Relaxed surfaces of ThScRh8B8 (P-4m2)

Miller indices refer to the conventional cell with roughly a = 5.3 Å, c = 7.5 Å. A slab's termination, or an adsorbate's site, needn't be the most stable one. Unless it was free, the lattice is the bulk crystal's, which may come from another functional.

A (001) slab with Th beyond the crystal's formula (16 B, 16 Rh, 2 Sc and 3 Th atoms), relaxed in r2SCAN:
37
Lattice="5.3108 0 0 0 5.3108 0 0 0 30.5035" pbc="T T F"
Th 0 0 7.999
B 2.655 0.865 8.769
B 2.655 4.446 8.769
Rh 1.388 2.655 9.033
Rh 3.923 2.655 9.033
Rh 1.348 0 10.447
Rh 3.963 0 10.447
B 0 1.733 10.427
B 0 3.578 10.427
Sc 2.655 2.655 11.562
B 1.759 0 12.647
B 3.552 0 12.647
Rh 0 1.332 12.56
Rh 0 3.978 12.56
Rh 2.655 1.337 14.126
B 0.89 2.655 14.116
B 4.421 2.655 14.116
Rh 2.655 3.974 14.126
Th 0 0 15.252
B 2.655 0.89 16.388
Rh 1.337 2.655 16.377
Rh 3.974 2.655 16.377
B 2.655 4.421 16.388
Rh 1.332 0 17.943
Rh 3.978 0 17.943
B 0 1.759 17.857
B 0 3.552 17.857
Sc 2.655 2.655 18.942
B 1.733 0 20.077
B 3.578 0 20.077
Rh 0 1.348 20.056
Rh 0 3.963 20.056
Rh 2.655 1.388 21.47
Rh 2.655 3.923 21.47
B 0.865 2.655 21.734
B 4.446 2.655 21.734
Th 0 0 22.505

A (001) slab with B6Rh8ScTh3 beyond the crystal's formula (30 B, 32 Rh, 4 Sc and 6 Th atoms), relaxed in r2SCAN:
72
Lattice="7.5106 0 0 0 7.5106 0 0 0 30.5035" pbc="T T F"
Th 3.746 3.726 8.043
Th 0.041 0.016 8.104
B 5.003 1.226 8.823
B 1.247 4.983 8.825
B 6.271 2.422 8.858
B 2.443 6.251 8.861
Rh 2.867 0.912 9.101
Rh 0.932 2.845 9.102
Rh 6.573 4.598 9.064
Rh 4.619 6.552 9.064
B 4.942 4.922 10.43
Rh 6.451 0.838 10.51
Rh 4.681 2.772 10.48
Rh 2.792 4.658 10.48
B 6.242 6.22 10.473
Rh 0.861 6.429 10.515
B 2.335 2.314 10.551
Sc 7.468 3.728 11.532
Sc 3.745 7.451 11.533
Rh 2.835 2.818 12.549
Rh 0.966 0.942 12.572
B 6.339 1.259 12.636
Rh 4.713 4.692 12.573
B 1.283 6.315 12.645
Rh 6.597 6.578 12.588
B 5.02 2.511 12.652
B 2.536 4.999 12.657
Rh 4.724 0.923 14.11
B 2.553 1.251 14.116
B 1.288 2.505 14.134
Rh 6.609 2.828 14.122
Rh 0.965 4.685 14.125
B 6.298 5.006 14.135
Rh 2.865 6.569 14.138
B 5.053 6.26 14.154
Th 0.062 0 15.252
Th 3.792 3.755 15.252
B 5.053 1.251 16.349
Rh 2.865 0.941 16.365
B 6.298 2.505 16.368
Rh 0.965 2.826 16.379
Rh 6.609 4.683 16.382
B 1.288 5.006 16.369
B 2.553 6.26 16.387
Rh 4.724 6.588 16.394
B 2.536 2.511 17.846
Rh 6.597 0.933 17.915
B 1.283 1.195 17.858
Rh 4.713 2.819 17.931
B 5.02 5 17.852
B 6.339 6.252 17.868
Rh 0.966 6.568 17.931
Rh 2.835 4.693 17.955
Sc 3.745 0.06 18.971
Sc 7.468 3.782 18.972
Rh 0.861 1.082 19.989
B 6.242 1.291 20.03
Rh 2.792 2.853 20.024
Rh 4.681 4.739 20.023
B 2.335 5.196 19.953
Rh 6.451 6.673 19.994
B 4.942 2.589 20.073
Rh 4.619 0.959 21.439
Rh 6.573 2.912 21.44
Rh 0.932 4.665 21.402
Rh 2.867 6.598 21.402
B 2.443 1.26 21.642
B 6.271 5.088 21.646
B 1.247 2.528 21.678
B 5.003 6.284 21.681
Th 0.041 7.494 22.399
Th 3.746 3.784 22.46

A (001) slab with Sc beyond the crystal's formula (16 B, 16 Rh, 3 Sc and 2 Th atoms), relaxed in r2SCAN:
37
Lattice="5.3108 0 0 0 5.3108 0 0 0 30.5035" pbc="T T F"
Sc 2.655 2.655 8.229
B 1.79 0 8.766
B 3.52 0 8.766
Rh 0 1.304 8.946
Rh 0 4.007 8.946
B 0.923 2.655 10.397
B 4.388 2.655 10.397
Rh 2.655 1.318 10.453
Rh 2.655 3.993 10.453
Th 0 0 11.493
Rh 1.333 2.655 12.643
Rh 3.978 2.655 12.643
B 2.655 0.889 12.692
B 2.655 4.422 12.692
B 0 1.754 14.148
B 0 3.557 14.148
Rh 1.331 0 14.209
Rh 3.98 0 14.209
Sc 2.655 2.655 15.252
Rh 0 1.331 16.295
Rh 0 3.98 16.295
B 1.754 0 16.355
B 3.557 0 16.355
B 0.889 2.655 17.811
B 4.422 2.655 17.811
Rh 2.655 1.333 17.861
Rh 2.655 3.978 17.861
Th 0 0 19.011
B 2.655 0.923 20.107
Rh 1.318 2.655 20.051
Rh 3.993 2.655 20.051
B 2.655 4.388 20.107
Rh 1.304 0 21.557
Rh 4.007 0 21.557
B 0 1.79 21.738
B 0 3.52 21.738
Sc 2.655 2.655 22.274

A (001) slab with Rh2Th2 beyond the crystal's formula (32 B, 34 Rh, 4 Sc and 6 Th atoms), relaxed in r2SCAN:
76
Lattice="7.5106 0 0 0 7.5106 0 0 0 32.7807" pbc="T T F"
Rh 2.194 5.941 8.213
Th 0.002 0.04 9.06
Th 3.807 3.746 9.061
B 5.053 1.287 9.942
B 6.271 2.504 9.938
B 1.244 4.989 9.861
B 2.592 6.336 10.141
Rh 2.891 0.956 10.175
Rh 0.918 2.858 10.177
Rh 6.625 4.663 10.178
Rh 4.721 6.636 10.176
Rh 6.583 0.959 11.612
B 1.222 1.233 11.563
B 2.545 2.526 11.571
Rh 4.727 2.817 11.613
Rh 2.821 4.695 11.571
B 4.999 4.967 11.563
B 6.293 6.29 11.571
Rh 0.95 6.565 11.572
Sc 0.016 3.76 12.699
Sc 3.748 7.492 12.698
Rh 0.97 0.933 13.699
Rh 2.829 2.814 13.701
Rh 4.698 4.715 13.7
Rh 6.581 6.574 13.702
B 6.288 1.244 13.784
B 5.01 2.521 13.784
B 2.517 4.996 13.774
B 1.253 6.262 13.774
Rh 4.699 0.931 15.254
B 2.521 1.251 15.259
B 1.259 2.505 15.253
Rh 6.588 2.821 15.262
Rh 0.943 4.687 15.264
B 6.273 5.002 15.252
B 5.019 6.263 15.262
Rh 2.836 6.578 15.259
Th 0.015 0 16.39
Th 3.766 3.755 16.39
Rh 2.836 0.932 17.522
B 5.019 1.247 17.518
B 6.273 2.508 17.529
Rh 0.943 2.824 17.517
Rh 6.588 4.689 17.519
B 1.259 5.005 17.527
B 2.521 6.26 17.522
Rh 4.699 6.58 17.527
B 1.253 1.249 19.007
B 2.517 2.514 19.007
B 5.01 4.99 18.997
B 6.288 6.266 18.997
Rh 6.581 0.937 19.079
Rh 4.698 2.796 19.081
Rh 2.829 4.697 19.08
Rh 0.97 6.578 19.081
Sc 3.748 0.019 20.083
Sc 0.016 3.75 20.082
Rh 0.95 0.946 21.208
B 6.293 1.22 21.21
B 4.999 2.544 21.218
Rh 2.821 2.816 21.209
Rh 4.727 4.694 21.168
B 2.545 4.984 21.21
B 1.222 6.277 21.218
Rh 6.583 6.551 21.169
Rh 4.721 0.875 22.605
B 2.592 1.174 22.64
Rh 6.625 2.848 22.603
Rh 0.918 4.652 22.604
Rh 2.891 6.555 22.605
B 6.271 5.006 22.843
B 5.053 6.224 22.839
B 1.244 2.522 22.919
Th 3.807 3.765 23.72
Th 0.002 7.471 23.721
Rh 2.194 1.569 24.567

A (001) slab with B6Rh8Sc3Th beyond the crystal's formula (30 B, 32 Rh, 6 Sc and 4 Th atoms), relaxed in r2SCAN:
72
Lattice="7.5106 0 0 0 7.5106 0 0 0 30.5035" pbc="T T F"
Sc 7.411 3.484 8.204
Sc 3.779 7.41 8.332
B 6.196 1.138 8.845
B 5.019 2.425 8.81
B 2.66 5.107 8.846
B 1.363 6.269 8.783
Rh 4.802 4.6 8.938
Rh 6.697 6.487 8.918
Rh 0.945 0.934 8.971
Rh 2.825 2.853 8.963
B 6.285 5.025 10.339
B 2.529 1.247 10.414
B 1.237 2.554 10.406
Rh 0.948 4.669 10.353
Rh 4.638 0.993 10.547
Rh 6.578 2.784 10.508
Rh 2.733 6.626 10.601
Th 7.447 7.508 11.447
Th 3.787 3.826 11.451
Rh 2.814 0.962 12.647
Rh 0.923 2.873 12.646
Rh 6.593 4.753 12.562
B 1.255 5.024 12.625
B 5.005 1.263 12.688
B 2.534 6.286 12.722
B 6.269 2.567 12.756
Rh 4.656 6.627 12.82
B 1.201 1.246 14.149
B 5.026 4.902 14.124
Rh 6.554 0.921 14.2
B 2.462 2.508 14.185
Rh 4.645 2.754 14.241
Rh 2.798 4.667 14.174
B 6.287 6.209 14.181
Rh 0.934 6.567 14.197
Sc 3.651 0 15.252
Sc 7.482 3.755 15.252
Rh 0.934 0.944 16.307
B 6.287 1.302 16.322
Rh 2.798 2.844 16.33
Rh 4.645 4.756 16.263
B 2.462 5.002 16.318
Rh 6.554 6.589 16.303
B 5.026 2.608 16.379
B 1.201 6.265 16.355
Rh 4.656 0.884 17.684
B 6.269 4.943 17.748
B 2.534 1.225 17.782
B 5.005 6.247 17.816
B 1.255 2.486 17.878
Rh 6.593 2.758 17.942
Rh 0.923 4.638 17.858
Rh 2.814 6.549 17.856
Th 7.447 0.003 19.057
Th 3.787 3.685 19.053
Rh 2.733 0.885 19.902
Rh 6.578 4.727 19.996
Rh 4.638 6.518 19.957
B 1.237 4.957 20.098
B 2.529 6.264 20.089
B 6.285 2.486 20.164
Rh 0.948 2.842 20.15
Rh 2.825 4.657 21.54
Rh 0.945 6.577 21.532
Rh 6.697 1.023 21.586
Rh 4.802 2.911 21.565
B 1.363 1.242 21.72
B 2.66 2.404 21.658
B 5.019 5.085 21.693
B 6.196 6.372 21.659
Sc 3.779 0.1 22.172
Sc 7.411 4.026 22.299

A (001) slab (16 B, 16 Rh, 2 Sc and 2 Th atoms), relaxed in RPBE:
36
Lattice="7.5796 0 0 0 7.5796 0 0 0 23.1305" pbc="T T F"
Th 0 0 8.103
B 5.137 1.225 8.894
B 6.355 2.443 8.894
B 1.225 5.137 8.894
B 2.443 6.355 8.894
Rh 2.836 0.876 9.129
Rh 0.876 2.836 9.129
Rh 6.704 4.744 9.129
Rh 4.744 6.704 9.129
B 2.604 2.604 10.327
Rh 4.732 2.847 10.345
Rh 2.847 4.732 10.345
B 4.976 4.976 10.327
Rh 6.625 0.955 10.679
B 1.274 1.274 10.673
B 6.306 6.306 10.673
Rh 0.955 6.625 10.679
Sc 3.79 0 11.565
Sc 0 3.79 11.565
B 5.063 2.516 12.458
Rh 2.835 2.835 12.452
Rh 4.744 4.744 12.452
B 2.516 5.063 12.458
Rh 0.943 0.943 12.786
B 6.394 1.186 12.803
B 1.186 6.394 12.803
Rh 6.637 6.637 12.786
Rh 4.666 0.954 14.001
Rh 6.625 2.914 14.001
Rh 0.954 4.666 14.001
Rh 2.914 6.625 14.001
B 2.565 1.347 14.237
B 1.347 2.565 14.237
B 6.233 5.015 14.237
B 5.015 6.233 14.237
Th 3.79 3.79 15.027

A (001) slab with H added as an adsorbate (16 B, 1 H, 16 Rh, 2 Sc and 2 Th atoms), relaxed in RPBE with the first 19 atoms held:
37
Lattice="7.5796 0 0 0 7.5796 0 0 0 23.1305" pbc="T T F"
Th 0 0 6.853
B 5.137 1.225 7.644
B 6.355 2.443 7.644
B 1.225 5.137 7.644
B 2.443 6.355 7.644
Rh 2.836 0.876 7.879
Rh 0.876 2.836 7.879
Rh 6.704 4.744 7.879
Rh 4.744 6.704 7.879
B 2.604 2.604 9.077
Rh 4.732 2.847 9.095
Rh 2.847 4.732 9.095
B 4.976 4.976 9.077
Rh 6.625 0.955 9.429
B 1.274 1.274 9.423
B 6.306 6.306 9.423
Rh 0.955 6.625 9.429
Sc 3.79 0 10.315
Sc 0 3.79 10.315
B 5.063 2.516 11.192
Rh 2.826 2.854 11.211
Rh 4.725 4.754 11.211
B 2.515 5.064 11.234
Rh 0.941 0.945 11.53
Rh 6.635 6.638 11.53
B 6.408 1.172 11.564
B 1.188 6.392 11.588
Rh 4.645 0.953 12.701
Rh 6.626 2.935 12.701
Rh 0.926 4.706 12.871
Rh 2.874 6.654 12.871
B 2.541 1.355 12.989
B 1.338 2.598 12.978
B 6.225 5.038 12.989
B 4.981 6.242 12.978
Th 3.839 3.741 13.808
H 2.016 5.564 14.014

A (001) slab with H added as an adsorbate (16 B, 1 H, 16 Rh, 2 Sc and 2 Th atoms), relaxed in RPBE with the first 19 atoms held:
37
Lattice="7.5796 0 0 0 7.5796 0 0 0 23.1305" pbc="T T F"
Th 0 0 6.853
B 5.137 1.225 7.644
B 6.355 2.443 7.644
B 1.225 5.137 7.644
B 2.443 6.355 7.644
Rh 2.836 0.876 7.879
Rh 0.876 2.836 7.879
Rh 6.704 4.744 7.879
Rh 4.744 6.704 7.879
B 2.604 2.604 9.077
Rh 4.732 2.847 9.095
Rh 2.847 4.732 9.095
B 4.976 4.976 9.077
Rh 6.625 0.955 9.429
B 1.274 1.274 9.423
B 6.306 6.306 9.423
Rh 0.955 6.625 9.429
Sc 3.79 0 10.315
Sc 0 3.79 10.315
B 5.059 2.504 11.197
Rh 2.827 2.829 11.199
B 2.502 5.06 11.196
Rh 4.735 4.737 11.265
Rh 0.929 0.93 11.534
B 6.39 1.187 11.549
B 1.186 6.392 11.55
Rh 6.63 6.631 11.528
Rh 4.643 0.98 12.745
Rh 0.978 4.645 12.745
Rh 6.656 2.888 12.761
Rh 2.886 6.658 12.762
B 6.288 4.978 12.919
B 4.975 6.291 12.916
B 2.535 1.323 12.998
B 1.322 2.536 12.998
Th 3.71 3.714 13.777
H 5.56 5.558 13.98

A (001) slab with H added as an adsorbate (16 B, 1 H, 16 Rh, 2 Sc and 2 Th atoms), relaxed in RPBE with the first 19 atoms held:
37
Lattice="7.5796 0 0 0 7.5796 0 0 0 23.1305" pbc="T T F"
Th 0 0 6.853
B 5.137 1.225 7.644
B 6.355 2.443 7.644
B 1.225 5.137 7.644
B 2.443 6.355 7.644
Rh 2.836 0.876 7.879
Rh 0.876 2.836 7.879
Rh 6.704 4.744 7.879
Rh 4.744 6.704 7.879
B 2.604 2.604 9.077
Rh 4.732 2.847 9.095
Rh 2.847 4.732 9.095
B 4.976 4.976 9.077
Rh 6.625 0.955 9.429
B 1.274 1.274 9.423
B 6.306 6.306 9.423
Rh 0.955 6.625 9.429
Sc 3.79 0 10.315
Sc 0 3.79 10.315
B 5.053 2.525 11.214
Rh 2.845 2.845 11.206
Rh 4.744 4.758 11.214
B 2.521 5.09 11.193
Rh 0.931 0.965 11.54
Rh 6.638 6.646 11.549
B 6.394 1.209 11.558
B 1.204 6.438 11.552
Rh 1.037 4.639 12.696
Rh 4.663 0.998 12.765
Rh 6.69 2.875 12.781
Rh 2.87 6.701 12.792
B 4.943 6.283 12.929
B 2.574 1.338 13.02
B 1.361 2.535 12.979
B 6.143 5.041 12.985
Th 3.727 3.818 13.786
H 6.238 4.321 14.063

A (001) slab with S added as an adsorbate (16 B, 16 Rh, 1 S, 2 Sc and 2 Th atoms), relaxed in RPBE with the first 19 atoms held:
37
Lattice="7.5796 0 0 0 7.5796 0 0 0 23.1305" pbc="T T F"
Th 0 0 6.853
B 5.137 1.225 7.644
B 6.355 2.443 7.644
B 1.225 5.137 7.644
B 2.443 6.355 7.644
Rh 2.836 0.876 7.879
Rh 0.876 2.836 7.879
Rh 6.704 4.744 7.879
Rh 4.744 6.704 7.879
B 2.604 2.604 9.077
Rh 4.732 2.847 9.095
Rh 2.847 4.732 9.095
B 4.976 4.976 9.077
Rh 6.625 0.955 9.429
B 1.274 1.274 9.423
B 6.306 6.306 9.423
Rh 0.955 6.625 9.429
Sc 3.79 0 10.315
Sc 0 3.79 10.315
B 5.067 2.513 11.182
Rh 2.819 2.867 11.215
Rh 4.713 4.761 11.215
B 2.501 5.079 11.225
Rh 0.938 0.945 11.53
Rh 6.635 6.642 11.53
B 6.409 1.17 11.556
B 1.236 6.344 11.569
Rh 4.643 0.958 12.707
Rh 6.622 2.937 12.707
B 2.545 1.371 12.92
B 1.313 2.649 12.878
B 6.208 5.035 12.92
B 4.93 6.266 12.878
Rh 0.915 4.764 12.991
Rh 2.816 6.665 12.991
Th 3.875 3.705 13.931
S 2.118 5.461 14.947

A (001) slab with S added as an adsorbate (16 B, 16 Rh, 1 S, 2 Sc and 2 Th atoms), relaxed in RPBE with the first 19 atoms held:
37
Lattice="7.5796 0 0 0 7.5796 0 0 0 23.1305" pbc="T T F"
Th 0 0 6.853
B 5.137 1.225 7.644
B 6.355 2.443 7.644
B 1.225 5.137 7.644
B 2.443 6.355 7.644
Rh 2.836 0.876 7.879
Rh 0.876 2.836 7.879
Rh 6.704 4.744 7.879
Rh 4.744 6.704 7.879
B 2.604 2.604 9.077
Rh 4.732 2.847 9.095
Rh 2.847 4.732 9.095
B 4.976 4.976 9.077
Rh 6.625 0.955 9.429
B 1.274 1.274 9.423
B 6.306 6.306 9.423
Rh 0.955 6.625 9.429
Sc 3.79 0 10.315
Sc 0 3.79 10.315
B 5.063 2.535 11.202
Rh 2.827 2.827 11.17
B 2.535 5.063 11.202
Rh 4.737 4.737 11.334
Rh 0.925 0.925 11.516
B 6.388 1.174 11.53
B 1.174 6.388 11.53
Rh 6.624 6.623 11.548
Rh 4.652 0.997 12.741
Rh 6.669 2.867 12.738
Rh 0.998 4.652 12.742
Rh 2.867 6.669 12.738
B 2.537 1.329 12.949
B 1.329 2.536 12.949
B 6.371 4.979 13.013
B 4.979 6.371 13.013
Th 3.718 3.717 13.83
S 5.65 5.65 14.713

A (001) slab with C added as an adsorbate (16 B, 1 C, 16 Rh, 2 Sc and 2 Th atoms), relaxed in RPBE with the first 19 atoms held:
37
Lattice="7.5796 0 0 0 7.5796 0 0 0 23.1305" pbc="T T F"
Th 0 0 6.853
B 5.137 1.225 7.644
B 6.355 2.443 7.644
B 1.225 5.137 7.644
B 2.443 6.355 7.644
Rh 2.836 0.876 7.879
Rh 0.876 2.836 7.879
Rh 6.704 4.744 7.879
Rh 4.744 6.704 7.879
B 2.604 2.604 9.077
Rh 4.732 2.847 9.095
Rh 2.847 4.732 9.095
B 4.976 4.976 9.077
Rh 6.625 0.955 9.429
B 1.274 1.274 9.423
B 6.306 6.306 9.423
Rh 0.955 6.625 9.429
Sc 3.79 0 10.315
Sc 0 3.79 10.315
B 5.101 2.599 11.226
Rh 2.876 2.855 11.207
Rh 4.719 4.832 11.217
B 2.504 5.098 11.176
Rh 0.96 0.917 11.488
B 6.384 1.246 11.5
B 1.124 6.338 11.544
Rh 6.589 6.676 11.551
Rh 4.617 1.09 12.757
Rh 1.129 4.538 12.805
Rh 2.708 6.788 12.829
B 2.57 1.319 12.983
B 1.409 2.479 13.019
Rh 6.907 2.557 13.005
C 5.669 5.497 13.099
B 4.699 6.579 13.084
B 6.685 4.488 13.339
Th 3.831 3.78 13.81

A (001) slab with C added as an adsorbate (16 B, 1 C, 16 Rh, 2 Sc and 2 Th atoms), relaxed in RPBE with the first 19 atoms held:
37
Lattice="7.5796 0 0 0 7.5796 0 0 0 23.1305" pbc="T T F"
Th 0 0 6.853
B 5.137 1.225 7.644
B 6.355 2.443 7.644
B 1.225 5.137 7.644
B 2.443 6.355 7.644
Rh 2.836 0.876 7.879
Rh 0.876 2.836 7.879
Rh 6.704 4.744 7.879
Rh 4.744 6.704 7.879
B 2.604 2.604 9.077
Rh 4.732 2.847 9.095
Rh 2.847 4.732 9.095
B 4.976 4.976 9.077
Rh 6.625 0.955 9.429
B 1.274 1.274 9.423
B 6.306 6.306 9.423
Rh 0.955 6.625 9.429
Sc 3.79 0 10.315
Sc 0 3.79 10.315
B 5.036 2.523 11.231
Rh 2.865 2.819 11.199
B 2.569 5.083 11.171
Rh 4.778 4.721 11.273
Rh 0.9 0.965 11.509
B 1.213 6.449 11.544
Rh 6.633 6.681 11.505
B 6.358 1.24 11.563
Rh 1.141 4.591 12.706
Rh 2.912 6.654 12.732
Rh 4.671 0.964 12.802
Rh 6.67 2.917 12.805
B 2.547 1.263 12.948
B 1.327 2.474 12.927
B 6.673 5.101 12.872
B 5.032 6.132 12.996
C 5.47 4.743 13.703
Th 3.536 3.524 14.043

A (001) slab (16 B, 16 Rh, 2 Sc and 2 Th atoms), relaxed in RPBE with the first 19 atoms held:
36
Lattice="7.5796 0 0 0 7.5796 0 0 0 23.1305" pbc="T T F"
Th 0 0 6.853
B 5.137 1.225 7.644
B 6.355 2.443 7.644
B 1.225 5.137 7.644
B 2.443 6.355 7.644
Rh 2.836 0.876 7.879
Rh 0.876 2.836 7.879
Rh 6.704 4.744 7.879
Rh 4.744 6.704 7.879
B 2.604 2.604 9.077
Rh 4.732 2.847 9.095
Rh 2.847 4.732 9.095
B 4.976 4.976 9.077
Rh 6.625 0.955 9.429
B 1.274 1.274 9.423
B 6.306 6.306 9.423
Rh 0.955 6.625 9.429
Sc 3.79 0 10.315
Sc 0 3.79 10.315
B 5.062 2.517 11.21
Rh 2.836 2.836 11.205
Rh 4.743 4.743 11.204
B 2.517 5.062 11.211
Rh 0.942 0.942 11.538
Rh 6.637 6.638 11.538
B 6.393 1.187 11.553
B 1.186 6.393 11.553
Rh 4.665 0.952 12.753
Rh 6.628 2.912 12.754
Rh 0.951 4.666 12.754
Rh 2.912 6.628 12.755
B 2.565 1.347 12.988
B 1.347 2.566 12.988
B 6.232 5.013 12.987
B 5.013 6.231 12.986
Th 3.791 3.787 13.779
